Relaxed structures from a DFT study of Si on C's site near the interface of SiO2 on 4H-SiC(1-100)

They can include metastable forms and reference structures, such as a clean host or a free molecule. Learned potentials proposed many of the starting structures, and made any amorphous part.

A periodic cell (C159H8O138Si225, charge +1, net moment 1 μB), relaxed in HSE06:
530
Lattice="12.3112 10.0772 0 -12.3112 10.0772 0 -0.1149 0.7693 25.09" pbc="T T T"
Si -4.683 5.17 0.196
Si 4.532 5.28 0.186
C -4.54 7.075 0.208
C 7.768 7.073 0.208
C -7.702 7.197 0.178
C 4.611 7.193 0.165
H -9.273 10.029 0.192
H 3.039 10.028 0.183
Si -4.682 15.245 0.197
Si 4.532 15.362 0.19
Si 1.484 5.291 0.324
C 1.494 7.18 0.252
Si 1.484 15.371 0.328
C 1.497 17.261 0.258
Si -1.559 5.145 0.368
C -1.563 7.037 0.381
Si -1.56 15.224 0.368
C -1.565 17.115 0.383
Si 3.031 2.786 1.134
C -3.157 4.542 1.142
Si -9.251 7.764 1.148
Si -6.14 7.774 1.065
Si 3.061 7.762 1.137
Si 6.17 7.772 1.062
Si 6.1 12.77 1.147
Si 3.031 12.864 1.132
C -3.157 14.619 1.143
C -6.233 14.656 1.063
C 6.079 14.657 1.062
Si -0.012 2.649 1.172
Si -3.122 2.697 1.24
C -0.006 4.535 1.187
C 3.039 4.678 1.196
Si -3.093 7.758 1.21
Si -0.026 7.759 1.195
Si 9.217 7.757 1.211
C -9.265 9.632 1.216
C -0.074 9.637 1.208
C 3.047 9.631 1.208
C -6.141 9.658 1.178
C -3.118 9.654 1.198
C 6.172 9.655 1.173
C 9.197 9.653 1.197
Si -0.013 12.725 1.168
Si -6.212 12.772 1.154
Si -3.125 12.775 1.24
C -0.007 14.612 1.186
C 3.039 14.757 1.198
Si -0.027 17.837 1.196
C -0.072 19.716 1.212
C 1.533 2.088 2.043
Si -7.716 10.282 2.035
Si 1.502 10.272 2.048
Si 4.596 10.282 2.028
C -7.758 12.181 2.018
C 1.532 12.165 2.038
C 4.554 12.18 2.011
C -1.564 2.081 2.084
Si -10.809 10.272 2.055
Si -4.645 10.269 2.103
Si -1.586 10.264 2.106
Si 7.668 10.268 2.099
Si 10.727 10.264 2.108
C -4.677 12.165 2.081
C -1.566 12.158 2.081
C 7.636 12.164 2.076
Si -6.2 5.22 2.88
Si -3.13 5.214 2.922
Si 6.112 5.22 2.88
C -6.16 7.119 2.863
C 3.055 7.14 2.927
C 6.15 7.118 2.861
Si -3.13 15.29 2.923
C 3.054 17.217 2.933
Si -0.026 5.202 2.955
Si 3.047 5.253 2.955
C -3.102 7.109 2.959
C -0.024 7.102 2.954
Si -0.027 15.279 2.955
Si 3.046 15.33 2.957
C -3.103 17.186 2.96
C -0.024 17.179 2.955
Si -1.568 2.705 3.84
Si 1.514 2.709 3.821
C -4.667 4.596 3.805
C -1.583 4.592 3.821
C 1.513 4.598 3.849
C 4.586 4.603 3.812
Si -4.647 7.738 3.816
Si -1.563 7.734 3.841
Si 1.514 7.749 3.827
Si 7.664 7.737 3.815
Si -7.707 7.754 3.789
Si 4.605 7.755 3.785
C -10.811 9.636 3.834
C -7.716 9.643 3.816
C 1.501 9.637 3.827
C 4.596 9.643 3.809
Si -7.741 12.79 3.804
Si -4.66 12.786 3.836
Si -1.569 12.783 3.838
Si 1.513 12.786 3.817
Si 4.571 12.789 3.799
Si 7.651 12.785 3.831
C -4.668 14.673 3.808
C -1.584 14.67 3.822
C 1.512 14.675 3.848
C 4.586 14.68 3.81
Si -1.562 17.81 3.843
Si 1.513 17.825 3.832
C -4.644 9.626 3.857
C -1.576 9.622 3.861
C 7.67 9.625 3.854
C 10.738 9.622 3.864
Si -0.03 0.186 4.728
C -0.028 2.083 4.717
Si -9.264 10.263 4.705
Si -6.188 10.267 4.713
Si -3.108 10.262 4.736
Si -0.031 10.264 4.721
Si 3.048 10.264 4.697
Si 6.124 10.266 4.707
Si 9.204 10.26 4.736
C -9.268 12.159 4.708
C -6.202 12.16 4.698
C -3.112 12.158 4.72
C -0.03 12.161 4.711
C 3.044 12.16 4.699
C 6.111 12.159 4.69
C 9.2 12.158 4.718
Si -4.658 5.229 5.582
Si -1.578 5.228 5.593
Si 1.503 5.23 5.616
Si 4.586 5.231 5.583
C -7.717 7.127 5.577
C -4.647 7.121 5.592
C -1.569 7.118 5.613
C 1.509 7.123 5.611
C 4.596 7.126 5.574
C 7.664 7.12 5.592
Si -4.655 15.306 5.585
Si -1.577 15.304 5.597
Si 1.502 15.306 5.617
Si 4.585 15.307 5.582
C -1.567 17.195 5.616
C 1.508 17.2 5.615
Si -0.038 2.71 6.483
Si 3.036 2.709 6.473
C -3.113 4.597 6.476
C -0.047 4.599 6.497
C 3.049 4.599 6.497
Si -6.182 7.748 6.471
Si -3.109 7.748 6.487
Si -0.035 7.747 6.498
Si 3.056 7.746 6.478
Si 6.13 7.748 6.47
C -9.27 9.633 6.487
C -6.185 9.636 6.486
C -3.103 9.635 6.506
C -0.035 9.633 6.496
C 3.043 9.634 6.477
C 6.128 9.634 6.48
C 9.21 9.633 6.506
Si -6.191 12.785 6.46
Si -3.105 12.785 6.488
Si -0.039 12.787 6.479
Si 3.038 12.785 6.466
Si 6.118 12.784 6.452
Si 9.201 12.786 6.483
C -6.195 14.671 6.466
C -3.111 14.674 6.481
C -0.047 14.676 6.498
C 3.048 14.676 6.494
C 6.116 14.672 6.461
Si -3.109 17.822 6.487
Si -0.034 17.82 6.505
Si 3.054 17.82 6.484
C -0.033 19.71 6.505
Si 4.585 10.264 7.346
C -7.733 12.157 7.332
C 4.583 12.157 7.32
C 7.657 12.159 7.345
C -1.568 2.09 7.389
C 1.492 2.083 7.37
Si -10.809 10.263 7.379
Si -7.729 10.261 7.356
Si -4.645 10.267 7.37
Si -1.564 10.271 7.389
Si 1.502 10.267 7.367
Si 7.667 10.265 7.366
Si 10.746 10.266 7.394
C -4.652 12.16 7.352
C -1.565 12.168 7.391
C 1.492 12.16 7.352
Si -3.116 5.235 8.247
C -6.173 7.121 8.24
C 6.139 7.12 8.241
Si -6.19 15.307 8.226
Si 6.113 15.305 8.224
Si -0.061 5.235 8.27
Si 3.049 5.232 8.274
C -3.109 7.127 8.264
C -0.046 7.125 8.284
C 3.057 7.123 8.268
Si -3.107 15.307 8.256
Si -0.056 15.303 8.279
Si 3.046 15.301 8.277
C -3.109 17.2 8.262
C -0.043 17.197 8.292
C 3.055 17.197 8.273
Si 1.477 2.709 9.13
C -4.664 4.598 9.085
C 1.48 4.595 9.146
Si -7.694 7.733 9.136
Si 4.618 7.742 9.132
Si 7.669 7.75 9.145
Si -4.644 7.753 9.144
Si 1.505 7.754 9.139
C -7.725 9.622 9.127
C -4.637 9.638 9.145
C 1.495 9.636 9.146
C 4.591 9.621 9.113
C 7.676 9.634 9.141
Si -7.717 12.791 9.073
Si -4.647 12.789 9.112
Si 1.481 12.775 9.118
Si 4.584 12.783 9.068
Si 7.647 12.788 9.104
C -4.66 14.675 9.095
C 1.482 14.665 9.145
Si -1.585 2.721 9.161
C -1.598 4.613 9.198
C 4.604 4.6 9.164
Si -1.59 7.762 9.171
C -10.815 9.635 9.165
C -1.56 9.646 9.17
C 10.753 9.639 9.177
Si -1.563 12.789 9.176
C -1.591 14.679 9.204
C 4.602 14.671 9.157
Si -1.592 17.822 9.174
Si 1.508 17.817 9.157
C -9.272 12.131 9.942
C -6.208 12.15 9.95
C 3.045 12.127 9.902
C 6.1 12.147 9.945
Si -9.26 10.222 10.02
Si 3.054 10.235 9.994
Si -6.189 10.265 9.99
Si -3.099 10.279 10.041
Si 6.123 10.265 9.982
Si 9.21 10.271 10.04
C -3.12 12.161 10.014
C 9.182 12.156 10.002
C -0.035 2.103 10.106
Si -0.027 10.275 10.077
C -0.02 12.175 10.1
Si -0.028 20.336 10.092
Si -4.68 5.24 10.825
Si -4.662 15.316 10.838
Si 1.468 5.266 10.893
C -7.638 7.102 10.915
C -4.639 7.139 10.928
C 1.508 7.143 10.918
C 4.664 7.131 10.924
C 7.672 7.135 10.931
Si 1.475 15.298 10.913
C 1.513 17.19 10.938
Si -1.635 5.299 10.983
Si 4.669 5.251 10.958
C -1.616 7.176 10.981
Si -1.607 15.318 11.007
Si 4.642 15.287 10.965
C -1.629 17.207 10.971
Si 3.027 12.771 11.601
Si -9.168 12.882 11.583
C 3.038 4.644 11.721
Si -6.218 12.766 11.686
Si 6.049 12.751 11.694
C 3.03 14.657 11.732
Si -0.182 2.863 11.838
C -3.206 4.57 11.764
Si 3.101 7.72 11.751
Si -6.14 7.804 11.827
Si -0.04 7.776 11.797
Si 6.175 7.813 11.829
C -9.223 9.539 11.786
C 3.07 9.581 11.773
C -6.183 9.684 11.761
C -3.095 9.704 11.832
C 6.134 9.682 11.75
C 9.217 9.693 11.835
Si -3.101 12.761 11.784
Si 9.161 12.768 11.757
C -3.201 14.639 11.784
C 6.2 14.622 11.835
Si 3.127 17.734 11.765
Si -0.069 17.786 11.787
C -0.091 4.712 11.892
Si -3.151 7.833 11.864
C -0.023 9.633 11.877
Si -0.018 12.82 11.915
C -6.105 14.633 11.851
C -0.057 14.713 11.916
Si -3.149 17.891 11.868
C -0.044 19.648 11.871
Si 4.586 10.282 12.637
C -7.779 12.196 12.614
C -4.705 12.197 12.624
C 4.505 12.168 12.58
C 7.582 12.197 12.62
C -1.635 2.076 12.705
Si 1.569 10.22 12.685
Si -7.724 10.282 12.656
Si -4.665 10.333 12.663
Si 7.64 10.332 12.658
C 1.609 12.124 12.651
C -1.581 12.163 12.71
Si -10.755 9.898 12.778
Si -1.552 10.292 12.793
Si 10.759 10.264 12.794
Si 1.541 2.026 13.149
O -3.625 4.941 13.117
O -3.619 15.03 13.138
O 3.249 6.968 13.216
O 3.322 16.978 13.22
O -0.066 7.116 13.302
O -0.146 17.145 13.29
Si 3.003 5.38 13.425
Si 2.988 15.399 13.438
O -5.927 7.512 13.454
O 6.386 7.505 13.458
O -3.345 7.57 13.492
Si -5.153 14.526 13.525
Si 7.143 14.521 13.49
O -3.345 17.654 13.501
Si 0.07 5.527 13.602
Si 0.06 15.561 13.607
H -1.703 2.483 13.723
H -1.646 12.56 13.731
O 2.114 12.598 13.931
O -4.988 12.911 13.855
O 7.311 12.911 13.852
H 4.623 9.822 14.039
O 1.564 5.192 14.119
H -7.706 9.865 14.072
Si 3.753 12.846 14.121
O -10.541 9.116 14.16
O -4.704 9.731 14.177
O 1.753 9.691 14.206
O 7.606 9.737 14.175
Si -8.319 12.942 14.223
O 1.554 15.339 14.158
O 4.069 4.503 14.276
Si -4.654 8.104 14.328
Si 7.654 8.111 14.334
O 3.985 14.467 14.321
O 2.378 2.537 14.434
O -1.478 9.824 14.362
O 10.906 9.824 14.37
O -5.714 5.113 14.812
O -0.888 5.094 14.822
O -0.91 15.146 14.825
O -5.715 15.128 14.877
O 4.204 12.152 15.479
O -7.621 12.319 15.501
O 2.825 7.718 15.749
Si 1.795 8.983 15.658
Si 1.779 18.81 15.717
O -4.64 7.831 15.918
O 7.655 7.847 15.926
Si -1.1 9.414 15.892
O 2.779 17.55 15.925
Si -1.091 19.465 15.916
O 0.263 8.524 15.952
O 0.22 18.508 16.056
O -1.187 3.079 16.439
Si -0.866 4.665 16.389
Si -0.896 14.764 16.399
Si -6.127 15.243 16.438
Si 6.206 15.157 16.374
O 5.139 6.406 16.5
O -1.247 13.188 16.493
O -7.133 6.309 16.577
O -2.332 8.679 16.608
O 9.942 8.721 16.597
O -9.942 9.988 16.584
O 2.328 10.081 16.732
Si 4.023 7.509 16.843
O -0.764 10.703 16.783
O 11.594 10.678 16.787
Si -8.266 7.37 16.949
Si 4.27 12.883 16.923
Si -7.922 12.901 16.988
O 5.599 13.777 16.951
O 3.067 3.747 17.093
O 0.595 4.874 17.091
O -4.7 5.157 17.105
O -7.66 8.895 17.091
O 4.66 9.003 17.089
O 0.558 14.992 17.108
O -4.714 15.362 17.139
O -2.024 5.434 17.188
Si -3.784 8.342 17.236
Si 8.505 8.372 17.246
O -6.722 13.942 17.215
O 3.056 13.922 17.151
O -2.04 15.571 17.184
Si -0.543 2.012 17.475
Si -0.556 12.108 17.477
Si -8.691 10.056 17.635
O 1.011 2.372 17.727
Si 3.629 10.127 17.71
O 1.001 12.489 17.689
Si 1.643 3.861 17.831
O -8.057 11.535 17.849
Si 1.608 13.984 17.845
O 4.245 11.609 17.92
Si -3.427 5.498 17.994
O -4.508 9.615 17.987
O 7.777 9.646 17.982
Si -3.422 15.632 18.02
O 3.279 7.093 18.224
O -3.629 7.1 18.3
O -3.611 17.236 18.338
O 3.369 17.061 18.366
O -1.232 2.133 18.918
O -1.199 12.205 18.944
O -9.183 9.551 19.09
O -3.417 4.36 19.158
O 3.214 9.586 19.178
O -3.411 14.46 19.155
O 1.888 4.292 19.366
O 1.828 14.387 19.388
Si -4.261 10.208 19.515
Si 8.02 10.21 19.52
Si -8.963 8.024 19.607
Si 3.36 8.013 19.558
O -2.691 9.796 19.639
O 9.592 9.797 19.643
O -4.394 11.872 19.776
O 7.896 11.869 19.803
O 4.839 7.772 20.146
O -7.493 7.905 20.235
Si -3.731 13.337 20.315
Si 8.569 13.331 20.327
O -0.586 8.17 20.36
O -0.613 18.246 20.374
Si -1.007 2.168 20.524
O 2.112 7.628 20.476
O -5.255 9.339 20.509
O 7.018 9.321 20.488
Si -0.997 12.242 20.548
O 2.086 17.733 20.511
Si -1.61 9.38 20.764
Si -1.635 19.462 20.764
Si 1.25 4.333 20.855
Si 1.227 14.421 20.885
O 0.226 3.09 20.991
O 0.442 5.737 21.017
O 0.219 13.171 21.047
O -2.382 2.803 21.082
Si 0.642 7.346 21.069
Si -6.171 8.113 21.125
Si 6.116 8.072 21.081
O -0.757 10.727 21.073
O 11.542 10.73 21.051
O -2.381 12.88 21.083
O 0.42 15.826 21.055
Si 0.616 17.434 21.094
O -5.38 6.697 21.262
O 6.941 6.682 21.26
O -4.506 14.265 21.437
O 7.797 14.272 21.44
O 2.454 4.145 21.954
O -2.604 8.971 21.961
O 9.686 8.984 21.967
O 2.455 14.237 21.957
Si -4.508 5.659 22.172
Si -4.502 15.727 22.174
O -3.069 6.433 22.363
O -3.067 16.512 22.366
O 5.48 8.349 22.533
O 0.646 7.877 22.582
O -6.769 8.372 22.598
O 0.621 17.973 22.604
Si -2.918 7.892 23.085
O -9.367 8.963 23.138
O 2.935 8.983 23.142
Si -2.934 17.974 23.086
Si 2.748 4.508 23.504
Si 2.751 14.594 23.506
Si -7.833 8.942 23.646
Si 4.474 8.936 23.626
O -4.993 5.475 23.722
Si 1.405 8.788 23.658
O -11.538 10.303 23.709
O 0.752 10.291 23.7
O -4.988 15.544 23.724
Si 1.413 18.87 23.666
O 4.094 5.42 23.77
O -7.362 10.512 23.772
O 4.975 10.495 23.754
O 4.096 15.506 23.772
O 1.462 5.416 23.919
O -4.285 8.244 23.932
O 8.003 8.24 23.926
O -1.825 10.946 23.916
O 10.499 10.948 23.916
O -4.671 10.979 23.884
O 7.653 10.98 23.882
O 1.463 15.501 23.922
H -1.624 5.498 24.048
H -1.624 15.578 24.047
O -1.645 8.111 24.068
O -1.665 18.198 24.071
Si -0.324 1.036 24.584
O 2.862 3.264 24.58
Si -0.334 11.11 24.581
Si -6.144 11.202 24.577
Si 6.178 11.197 24.57
Si -3.247 11.285 24.622
Si 9.075 11.286 24.622
O 2.864 13.347 24.578
O -0.088 2.653 24.787
O -0.094 12.726 24.783
O -6.352 12.809 24.767
O 5.963 12.803 24.762
O -3.235 12.904 24.832
O 9.087 12.905 24.832
